Orthorhombic Ti3In5 from first principles

The starting structure is a guess, made by putting other elements into another crystal's structure, and relaxing or resizing it with learned potentials.

Method
The geometry is from r2SCAN (our DFT code, 500 eV cutoff) under symmetry constraints. Single-point runs followed with LDA+SOC (VASP). Values from the hybrid HSE06 (our DFT code) and PBEsol (our DFT code) follow a separate relaxation.

Computing times, on virtual CPUs of a shared AMD EPYC server
Method | k-points | One run
r2SCAN (our DFT code) | 9×8×4 | 71 s on 1 CPU
PBEsol (our DFT code) | 9×8×4 | 48 s on 1 CPU
LDA+SOC (VASP) | 9×8×4 | not given
SCAN (VASP) | 9×8×4 | not given
TM (VASP) | 9×8×4 | not given
HSE06 (our DFT code) | 7×7×3 | 58 s on 4 CPUs
One run is the wall time to compute the 8-atom cell from scratch, at fixed geometry with those k-points, plus any analysis of its bands, orbitals and charges, which differs between methods.

HSE06 tends to make a metal's bands too wide and its moments too large, so a GGA is often nearer to measurement. The density of states is a broadened average over interpolated bands, and can be 20% or more from the value at the Fermi level itself.

Structure
data_Ti3In5
_symmetry_space_group_name_H-M 'Pmmm'
_symmetry_Int_Tables_number 47
_cell_length_a 4.218
_cell_length_b 4.352
_cell_length_c 8.681
_cell_angle_alpha 90
_cell_angle_beta 90
_cell_angle_gamma 90
loop_
_atom_site_label
_atom_site_fract_x
_atom_site_fract_y
_atom_site_fract_z
Ti1 0 0 0
Ti2 0.5 0 0.258
In1 0 0 0.5
In2 0.5 0.5 0
In3 0.5 0.5 0.5
In4 0 0.5 0.2334

Properties
Property | Method and value
Formation energy (eV/atom) | r2SCAN gives −0.186, HSE06 gives −0.150, PBEsol gives −0.155
Volume per atom (Å³) | r2SCAN gives 19.92, HSE06 gives 19.83, PBEsol gives 19.42
Bulk modulus (GPa) | HSE06 gives 95, PBEsol gives 95
Density of states at E_F (states/eV per atom) | r2SCAN gives 0.54, HSE06 gives 0.41, PBEsol gives 0.63, LDA+SOC gives 0.66
Shear modulus (GPa) | HSE06 gives 53, PBEsol gives 51
Debye temperature from elasticity (K) | HSE06 gives 326, PBEsol gives 318

It has no band gap in r2SCAN, and the states at the Fermi level are mainly Ti d. It has none in HSE06 either.

Stability
At 0 K, r2SCAN finds no imaginary vibration at the zone centre.